Relaxed surfaces of DyZrSb (I4/mmm)

Miller indices refer to the conventional cell with roughly a = 4.2 Å, c = 16.3 Å. A slab's termination, or an adsorbate's site, needn't be the most stable one. Unless it was free, the lattice is the bulk crystal's, which may come from another functional.

A (001) slab (4 Dy, 4 Sb and 4 Zr atoms), relaxed in r2SCAN:
12
Lattice="4.2676 0 0 0 4.2676 0 0 0 29.5157" pbc="T T F"
Dy 0 0 7.874
Sb 2.134 2.134 8.384
Zr 2.134 0 10.599
Zr 0 2.134 10.599
Sb 2.134 2.134 12.826
Dy 0 0 13.534
Dy 2.134 2.134 15.982
Sb 0 0 16.69
Zr 2.134 0 18.917
Zr 0 2.134 18.917
Sb 0 0 21.131
Dy 2.134 2.134 21.641
